Relaxed structures from a DFT study of the gas-phase addition MoOF4 + SiH2Cl2 → Mo(SiH2ClO)ClF4

They can include metastable forms and fragments. Learned potentials proposed many of the starting structures.

A free molecule (2 Cl, 4 F, 2 H, 1 Mo, 1 O and 1 Si atoms, singlet), relaxed in ωB97X-D3(BJ):
11
pbc="F F F"
Mo -0.146 -0.194 -1.31
Cl 2.066 -0.083 -0.745
F -0.103 -2.018 -1.418
F -0.322 1.626 -1.346
F 0.437 -0.101 -3.046
F -1.89 -0.3 -1.86
O -0.527 -0.229 0.459
Si -0.009 0.111 2.012
H -1.138 -0.192 2.908
H 1.193 -0.704 2.255
Cl 0.44 2.083 2.092
